Relaxed surfaces of MgZn2S3 (Fdd2)

Miller indices refer to the conventional cell with roughly a = 7.7 Å, b = 23.2 Å, c = 10.9 Å. A slab's termination, or an adsorbate's site, needn't be the most stable one. Unless it was free, the lattice is the bulk crystal's, which may come from another functional.

A (010) slab (4 Mg, 12 S and 8 Zn atoms), relaxed in r2SCAN+rVV10 with the first 8 atoms held:
24
Lattice="6.6816 0 0 -2.2122 6.3047 0 0 0 24.1306" pbc="T T F"
Zn 3.334 0 11.099
S 3.283 2.337 11.136
Mg -1.105 3.154 11.169
S -1.082 5.572 11.162
S 2.279 5.495 12.961
Zn 2.233 3.154 13.057
Zn -2.211 6.304 13.057
S 0.039 2.335 13.152
S -1.094 5.518 7.065
S 3.323 2.385 7.221
Zn 3.049 0.187 7.689
Zn 5.308 3.371 7.667
Zn 2.262 3.129 9.141
Mg -2.191 6.295 9.081
S 0.044 2.405 9.158
S 2.207 5.474 9.201
S -1.113 5.46 14.929
S 3.369 2.427 14.974
Mg 1.158 6.294 15.012
Zn -1.073 3.132 15.082
Zn 1.939 3.392 16.477
Mg 6.476 0.157 16.659
S -0.038 2.486 17.043
S 2.142 5.533 17.086

A (100) slab (12 Mg, 36 S and 24 Zn atoms), relaxed in r2SCAN+rVV10:
72
Lattice="10.9017 0 0 -5.4509 11.6025 0 0 0 24.0985" pbc="T T F"
S 9.59 1.91 7.005
S 3.964 5.675 7.1
S -1.366 5.923 7.12
S -1.289 9.7 7.062
S 4.064 9.733 7.092
S 4.082 1.885 7.154
Mg -0.161 3.913 7.505
Zn 10.597 0.021 7.645
Mg 5.15 7.678 7.554
Zn 5.099 3.826 7.67
Zn -0.253 7.801 7.658
Zn -0.275 11.593 7.711
Mg 8.263 1.919 9.015
Zn -2.629 5.81 9.047
Zn 2.829 9.661 9.034
Zn 2.797 1.938 9.081
S 6.888 3.919 9.078
Zn 2.802 5.784 9.093
S 1.492 7.734 9.126
Mg -2.673 9.694 9.051
S 1.382 0.076 9.188
S 6.884 7.68 9.204
S 1.427 11.531 9.22
S 1.477 3.867 9.256
S 4.177 1.892 10.993
S -1.349 5.713 11.042
S 4.197 9.674 10.983
Zn 0.063 -0.001 11.135
S 9.621 1.923 11.094
Zn 0.061 3.841 11.137
Mg 5.548 3.902 11.12
S 4.122 5.882 11.056
Mg 0.073 7.695 11.129
Zn 5.533 7.754 11.119
S -1.301 9.707 11.089
Zn 0.069 11.597 11.141
S 6.847 0.08 13.042
Mg 2.799 1.894 12.969
Zn 8.259 1.953 12.979
S 1.425 3.906 13.01
Zn -2.662 5.801 12.964
Zn 2.794 5.796 12.957
S 6.896 7.724 13.005
Zn -2.664 9.643 12.962
Mg 2.823 9.703 12.978
S 6.923 3.872 13.115
S 1.451 7.693 13.105
S -4.075 11.514 13.056
S -1.249 9.668 14.842
S 9.61 1.879 14.895
S 4.152 5.729 14.878
S -1.343 5.877 14.91
S 4.217 1.932 14.973
Mg 0.053 3.893 15.047
Zn 0.072 7.74 15.018
S 4.163 9.72 15.021
Zn 0.076 11.586 15.006
Zn 0.097 0.009 15.052
Zn 5.555 3.86 15.064
Mg 5.537 7.72 15.083
Zn 2.472 2 16.441
Zn 2.45 5.792 16.387
Zn 2.374 9.627 16.429
Mg 7.876 1.876 16.545
Zn 7.872 5.822 16.453
Mg -2.887 9.714 16.594
S 1.357 7.687 16.945
S 1.359 0.122 16.978
S 1.436 3.899 17.037
S 6.789 3.932 17.006
S 1.239 11.476 16.999
S 6.865 7.711 17.093

A (010) slab (4 Mg, 12 S and 8 Zn atoms), relaxed in r2SCAN+rVV10:
24
Lattice="6.6816 0 0 -2.2122 6.3047 0 0 0 24.0377" pbc="T T F"
S 2.163 5.496 7.044
S -0.006 2.446 7.093
Mg 6.486 0.132 7.554
Zn 1.978 3.341 7.627
Zn -1.039 3.108 9.044
Zn 1.193 6.256 8.992
S 3.429 2.303 9.054
S -0.998 5.45 9.223
S 2.317 5.533 10.946
S -0.002 2.3 11.019
Mg 2.305 3.108 11.074
Zn -2.155 6.261 11.106
Zn -1.049 3.109 12.932
S -1.108 5.453 13.019
Mg 1.199 6.26 12.964
S 3.423 2.38 13.092
S 0.108 2.298 14.814
Zn 2.299 3.104 15.046
S 2.323 5.455 14.984
Zn -2.145 6.261 14.994
Zn 3.084 0.188 16.41
Mg 5.38 3.285 16.483
S -1.112 5.598 16.945
S 3.269 2.343 16.994

A (132) slab (24 Mg, 72 S and 48 Zn atoms), relaxed in r2SCAN+rVV10 with the first 48 atoms held:
144
Lattice="16.3828 0 0 5.4828 15.4576 0 0 0 24.1127" pbc="T T F"
S 0.528 1.328 11.033
S 13.254 2.604 11.02
S 2.307 6.456 11.022
Mg 6.391 0.615 11.058
Zn 2.787 1.925 11.08
Zn 15.514 3.203 11.064
Zn 11.91 4.516 11.088
S 6.023 5.094 11.092
Zn 8.254 5.789 11.08
Mg 4.645 7.102 11.104
Zn 17.379 8.373 11.092
S 11.494 8.979 11.117
Zn 13.717 9.654 11.083
S 7.799 10.228 11.078
Mg 10.113 10.964 11.105
S 20.449 11.553 11.063
Mg 6.408 12.206 11.059
S 16.934 12.936 11.062
Zn 19.183 13.519 11.083
S 13.298 14.098 11.079
Zn 15.533 14.79 11.068
S 9.535 15.409 11.067
S 9.654 3.911 11.163
S 15.118 7.784 11.158
Mg 0.091 0.014 13.035
S 10.428 0.603 12.993
Mg 12.769 1.256 12.989
S 6.913 1.986 12.992
Zn 9.162 2.569 13.013
S 3.277 3.148 13.009
Zn 5.511 3.84 12.998
S 15.896 4.459 12.997
Mg 1.852 5.123 12.988
S 12.372 5.836 12.963
Zn 14.631 6.432 13.01
S 8.716 7.111 12.95
Zn 10.976 7.711 12.994
Zn 7.372 9.024 13.018
S 17.867 9.602 13.022
Zn 3.715 10.297 13.01
S 14.151 10.964 12.952
Mg 16.49 11.61 13.034
Zn 12.84 12.881 13.022
S 6.955 13.487 13.047
Zn 9.178 14.162 13.013
S 19.644 14.736 13.008
S 5.115 8.419 13.093
S 10.579 12.291 13.088
S 16.871 12.895 7.021
S 0.461 1.119 7.063
S 13.088 2.441 7.104
S 9.577 3.865 7.064
S 5.955 5.008 7.119
S 18.562 6.332 7.104
S 15.044 7.765 7.099
S 11.424 9.042 7.063
S 4.22 11.487 7.129
S 9.686 15.309 7.096
S 7.832 10.251 7.174
S 13.292 14.101 7.171
Mg 15.37 2.888 7.541
Mg 4.469 6.81 7.5
Mg 19.145 13.324 7.506
Mg 2.715 1.628 7.551
Zn 13.567 9.372 7.644
Zn 6.33 0.261 7.653
Zn 11.72 4.132 7.651
Zn 8.092 5.437 7.652
Zn 17.2 8.032 7.673
Zn 9.994 10.665 7.663
Zn 6.364 11.885 7.667
Zn 15.45 14.491 7.673
Mg 16.457 11.617 9.026
Zn 9.177 14.193 9.049
Zn 0.086 0.052 9.072
Zn 12.802 1.304 9.098
S 6.831 1.953 9.093
Mg 9.164 2.617 9.099
Zn 5.52 3.899 9.102
Zn 1.885 5.177 9.09
S 12.33 5.736 9.145
Mg 14.644 6.481 9.118
Mg 10.956 7.732 9.053
S 5.096 8.446 9.128
Zn 7.352 9.038 9.09
Zn 3.721 10.331 9.068
S 10.561 12.307 9.131
Zn 12.828 12.9 9.092
S 6.915 13.573 9.103
S 10.558 0.623 9.197
S 3.264 3.277 9.216
S 16.032 4.494 9.19
S 8.619 7.067 9.155
S 17.861 9.627 9.161
S 14.119 10.952 9.18
S 19.694 14.887 9.24
S 4.124 0.022 14.893
S 9.648 3.81 14.919
S 5.916 5.169 14.891
S 2.383 6.505 14.937
S 15.151 7.688 14.899
S 11.373 9.022 14.888
S 7.833 10.37 14.893
S 4.18 11.628 14.873
S 13.332 14.13 14.935
Mg 6.461 0.673 15.02
S 0.556 1.355 15.02
Zn 2.832 1.961 15.015
S 13.327 2.543 14.977
Zn 15.556 3.254 15.034
Mg 11.958 4.544 15.038
Mg 8.267 5.802 15.006
Zn 4.634 7.141 15.039
Zn 17.386 8.389 14.995
Mg 13.717 9.654 14.995
Zn 10.094 10.987 15.002
Zn 6.438 12.258 14.982
S 16.949 12.934 15.015
Zn 19.218 13.537 14.997
Zn 15.568 14.827 14.998
Zn 12.683 0.907 16.419
Zn 9.078 2.218 16.431
Zn 5.462 3.532 16.411
Zn 14.546 6.124 16.435
Zn 10.906 7.425 16.444
Zn 16.297 11.285 16.448
Zn 12.713 12.515 16.422
Zn 5.391 15.127 16.419
Mg 3.572 10.01 16.539
Mg 9.032 13.839 16.531
Mg 1.833 4.877 16.604
Mg 7.298 8.76 16.597
S 10.518 0.564 16.937
S 19.621 14.731 16.943
S 6.932 1.946 17.028
S 3.334 3.078 16.974
S 15.919 4.44 16.98
S 12.4 5.856 17.022
S 8.796 6.998 17.038
S 5.039 8.232 17.031
S 17.669 9.583 16.953
S 14.165 10.92 17.016
S 10.573 12.094 16.975
S 6.744 13.412 16.968
